Relaxed surfaces of MgTe (P63/mmc)

Miller indices refer to the conventional cell with roughly a = 4.2 Å, c = 6.8 Å. A slab's termination, or an adsorbate's site, needn't be the most stable one. Unless it was free, the lattice is the bulk crystal's, which may come from another functional.

A (11-24) slab (16 Mg and 16 Te atoms), relaxed in r2SCAN+rVV10:
32
Lattice="7.2586 0 0 0 10.8179 0 0 0 23.5933" pbc="T T F"
Te 1.028 4.927 7.018
Te 6.23 10.336 7.018
Mg 7.143 2.197 7.459
Mg 0.116 7.606 7.459
Te 4.725 3.222 8.399
Te 2.533 8.631 8.399
Mg 3.948 0.349 8.541
Mg 3.311 5.758 8.541
Mg 7.214 4.411 9.712
Mg 0.045 9.82 9.712
Te 1.318 1.624 9.798
Te 5.941 7.033 9.798
Mg 3.675 2.684 11.11
Mg 3.584 8.093 11.11
Te 2.392 5.389 11.2
Te 4.867 10.798 11.2
Te 6.021 3.798 12.393
Te 1.238 9.207 12.393
Mg 7.213 1.093 12.484
Mg 0.045 6.502 12.484
Te 2.312 2.154 13.796
Te 4.947 7.563 13.796
Mg 3.584 4.776 13.881
Mg 3.674 10.185 13.881
Mg 6.94 3.429 15.052
Mg 0.318 8.838 15.052
Te 6.163 0.556 15.194
Te 1.096 5.965 15.194
Mg 3.745 1.581 16.135
Mg 3.514 6.99 16.135
Te 4.657 4.26 16.575
Te 2.601 9.669 16.575

A (10-11) slab (20 Mg and 20 Te atoms), relaxed in r2SCAN+rVV10:
40
Lattice="8.0212 0 0 -2.1895 8.0904 0 0 0 30.3494" pbc="T T F"
Mg 5.551 7.989 8.036
Te 4.288 3.329 8.34
Te 2.993 7.36 8.303
Te 0.303 2.354 8.943
Mg 1.904 4.746 8.895
Te -0.637 6.279 8.967
Mg 2.842 0.929 9.054
Mg 5.713 1.704 10.282
Mg 4.732 5.448 10.263
Te 2.163 4.928 11.737
Te 3.29 0.911 11.829
Mg 0.689 2.336 11.947
Mg -0.404 6.437 11.925
Te 5.055 7.87 12.13
Te 6.204 3.854 12.248
Mg 3.647 3.186 13.613
Mg 2.571 7.183 13.583
Te 1.069 2.467 14.893
Te -0.017 6.509 14.89
Mg 5.462 7.996 15.112
Mg 6.56 3.94 15.238
Te 5.121 1.379 15.456
Te 4.018 5.428 15.46
Mg 2.542 0.66 16.736
Mg 1.429 4.753 16.767
Te 5.817 8.083 18.101
Te -1.055 4.067 18.22
Mg 5.5 1.51 18.402
Mg 4.404 5.499 18.425
Te 2.9 2.935 18.521
Te 1.838 7.008 18.612
Mg 0.476 2.142 20.067
Mg -0.732 6.488 20.086
Mg 3.347 2.917 21.295
Te 5.887 1.492 21.406
Te 4.638 5.658 21.382
Mg 2.096 7.191 21.454
Te 1.902 0.517 22.009
Te 1.007 4.576 22.047
Mg 6.47 3.947 22.313

A (11-20) slab (14 Mg and 14 Te atoms), relaxed in r2SCAN+rVV10:
28
Lattice="6.8394 0 0 0 7.2586 0 0 0 26.8922" pbc="T T F"
Te 5.13 2.16 6.871
Te 1.71 5.099 6.871
Mg 0 0 7.585
Mg 3.42 0 7.585
Mg 0 3.629 8.931
Mg 3.42 3.629 8.931
Te 1.71 1.332 9.364
Te 5.13 5.926 9.364
Te 5.13 2.398 11.298
Te 1.71 4.86 11.298
Mg 0 0 11.449
Mg 3.42 0 11.449
Te 1.71 1.237 13.446
Mg 0 3.629 13.446
Mg 3.42 3.629 13.446
Te 5.13 6.021 13.446
Mg 0 0 15.443
Mg 3.42 0 15.443
Te 5.13 2.398 15.594
Te 1.71 4.86 15.594
Te 1.71 1.332 17.528
Te 5.13 5.926 17.528
Mg 0 3.629 17.961
Mg 3.42 3.629 17.961
Mg 0 0 19.307
Mg 3.42 0 19.307
Te 5.13 2.16 20.021
Te 1.71 5.099 20.021

A (21-30) slab (16 Mg and 16 Te atoms), relaxed in r2SCAN+rVV10:
32
Lattice="6.8394 0 0 0 11.0876 0 0 0 24.8367" pbc="T T F"
Te 5.13 10.03 7.045
Te 1.71 5.814 7.788
Mg 3.422 8.032 8.106
Mg 6.837 8.032 8.106
Te 5.13 3.054 8.291
Mg 3.634 0.734 9.032
Mg 6.625 0.734 9.032
Te 1.71 9.701 9.565
Mg 0.004 4.674 10.08
Mg 3.416 4.674 10.08
Te 5.13 7.06 10.13
Te 1.71 2.373 10.593
Te 5.13 10.984 11.348
Mg 0.029 8.602 11.943
Mg 3.391 8.602 11.943
Te 1.71 6.303 12.237
Te 5.13 3.993 12.6
Mg 3.449 1.693 12.893
Mg 6.81 1.693 12.893
Te 1.71 10.399 13.489
Te 5.13 7.922 14.244
Te 1.71 3.236 14.707
Mg 3.424 5.621 14.756
Mg 6.835 5.621 14.756
Te 5.13 0.594 15.272
Mg 0.214 9.562 15.805
Mg 3.205 9.562 15.805
Te 1.71 7.241 16.545
Mg 0.002 2.264 16.73
Mg 3.418 2.264 16.73
Te 5.13 4.481 17.049
Te 1.71 0.265 17.792

A (10-12) slab (12 Mg and 12 Te atoms), relaxed in r2SCAN+rVV10:
24
Lattice="4.1907 0 0 0 9.9732 0 0 0 27.5941" pbc="T T F"
Te 2.095 0.186 7.115
Mg 0 2.025 7.697
Te 2.095 4.407 7.781
Mg 2.095 7.308 7.892
Te 0 7.631 9.708
Mg 0 4.662 9.874
Mg 2.095 9.841 9.984
Te 0 1.819 10.566
Te 2.095 4.965 12.094
Mg 0 6.934 12.61
Mg 2.095 2.063 12.659
Te 2.095 9.075 12.894
Te 0 2.355 14.7
Mg 0 9.367 14.935
Mg 2.095 4.496 14.984
Te 0 6.464 15.5
Te 2.095 9.61 17.028
Mg 0 1.588 17.61
Mg 2.095 6.767 17.72
Te 2.095 3.799 17.886
Mg 0 4.122 19.702
Te 0 7.023 19.813
Mg 2.095 9.405 19.897
Te 0 1.27 20.48

A (20-23) slab (32 Mg and 32 Te atoms), relaxed in r2SCAN+rVV10 with the first 22 atoms held:
64
Lattice="8.3815 0 0 2.0954 17.483 0 0 0 25.6783" pbc="T T F"
Te 4.191 12.378 10.828
Te 8.381 12.378 10.828
Mg 4.191 5.351 11.419
Mg 8.381 5.351 11.419
Te 2.095 15.807 12.011
Te 6.286 15.807 12.011
Mg 2.095 0.415 12.129
Mg 6.286 0.415 12.129
Te 4.191 2.507 12.248
Te 8.381 2.507 12.248
Mg 2.095 12.963 12.839
Mg 6.286 12.963 12.839
Te 2.095 5.936 13.431
Te 6.286 5.936 13.431
Mg 4.191 8.027 13.549
Mg 8.381 8.027 13.549
Te 2.095 10.118 13.667
Te 6.286 10.118 13.667
Mg 2.095 3.091 14.259
Mg 6.286 3.091 14.259
Te 4.191 13.547 14.851
Te 8.381 13.547 14.851
Te 6.29 10.067 7.687
Te 2.095 10.34 7.696
Te 6.272 14.269 7.71
Te 2.081 14.414 7.912
Mg 4.354 12.107 7.999
Mg 8.218 12.119 7.998
Mg 2.085 17.047 7.969
Mg 2.098 7.724 8.838
Mg 6.288 7.596 8.926
Te 2.17 0.725 9.061
Te 6.207 0.734 9.074
Te 6.296 4.803 9.247
Te 2.084 4.861 9.236
Mg 4.171 2.788 9.37
Mg 8.395 2.668 9.453
Mg 4.344 15.085 9.761
Mg 8.208 15.091 9.756
Mg 2.095 10.42 10.602
Te 4.172 8.189 10.662
Te 8.404 8.187 10.663
Mg 6.287 10.352 10.662
Te 2.114 0.253 15.017
Te 6.264 0.255 15.015
Mg 2.094 15.573 15.016
Mg 6.286 15.505 15.077
Mg 4.037 10.84 15.917
Mg 8.555 10.834 15.922
Mg 6.273 5.774 16.226
Mg 2.115 5.654 16.308
Te 4.202 3.581 16.443
Te 8.371 3.639 16.432
Te 4.116 7.717 16.617
Te 8.46 7.708 16.605
Mg 4.188 0.718 16.84
Mg 8.38 0.846 16.752
Mg 6.297 8.878 17.709
Mg 4.027 13.818 17.68
Mg 8.545 13.806 17.68
Te 6.301 11.511 17.766
Te 2.109 11.656 17.968
Te 6.287 15.585 17.983
Te 2.092 15.858 17.991

A (20-21) slab (28 Mg and 28 Te atoms), relaxed in r2SCAN+rVV10:
56
Lattice="8.3815 0 0 2.0954 14.152 0 0 0 26.5977" pbc="T T F"
Te 2.082 5.222 7.248
Te 6.3 5.254 7.257
Mg 2.086 14.088 8.035
Mg 4.201 3.429 8.078
Mg 8.374 3.391 8.263
Te 2.168 1.373 8.643
Te 6.214 1.387 8.672
Mg 4.174 6.326 8.919
Mg 8.399 6.337 8.934
Te 6.293 11.747 8.912
Te 2.097 11.597 8.968
Mg 4.331 9.979 9.981
Mg 8.246 9.976 9.994
Te 6.281 7.876 10.441
Te 2.102 7.977 10.379
Mg 4.344 13.166 10.516
Mg 8.231 13.166 10.544
Te 4.189 4.239 10.898
Te 8.385 4.304 10.971
Mg 2.068 2.283 11.505
Mg 6.311 2.295 11.572
Te 8.381 0.342 12.178
Te 4.187 0.401 12.264
Mg 6.264 5.635 12.439
Mg 2.12 5.677 12.379
Te 8.371 10.947 12.645
Te 4.201 10.95 12.643
Mg 2.09 8.991 13.261
Mg 6.292 8.979 13.337
Te 4.181 7.02 13.955
Te 8.392 7.024 13.953
Mg 2.118 12.335 14.158
Mg 6.262 12.294 14.219
Te 2.099 3.418 14.333
Te 6.287 3.476 14.42
Mg 8.357 1.524 15.025
Mg 4.218 1.535 15.092
Te 8.378 13.667 15.626
Te 4.193 13.732 15.699
Mg 4.038 4.805 16.081
Mg 8.532 4.804 16.054
Te 6.279 9.993 16.219
Te 2.101 10.095 16.157
Mg 4.051 7.992 16.617
Mg 8.517 7.994 16.604
Te 6.285 6.374 17.63
Te 2.088 6.224 17.686
Mg 4.207 11.644 17.679
Mg 8.364 11.633 17.664
Te 8.453 2.431 17.926
Te 4.118 2.445 17.955
Mg 6.294 0.428 18.335
Mg 2.085 0.39 18.519
Mg 6.295 3.883 18.563
Te 2.082 12.717 19.34
Te 6.3 12.749 19.349

A (10-10) slab (8 Mg and 8 Te atoms), relaxed in r2SCAN+rVV10:
16
Lattice="4.1907 0 0 0 6.8394 0 0 0 27.6274" pbc="T T F"
Te 0 5.13 7.11
Mg 2.095 3.619 8.448
Mg 2.095 6.64 8.448
Te 0 1.71 9.452
Te 2.095 5.13 10.909
Mg 0 0.032 11.983
Mg 0 3.387 11.983
Te 2.095 1.71 13.187
Te 0 5.13 14.441
Mg 2.095 3.452 15.644
Mg 2.095 6.807 15.644
Te 0 1.71 16.718
Te 2.095 5.13 18.176
Mg 0 0.199 19.179
Mg 0 3.22 19.179
Te 2.095 1.71 20.518
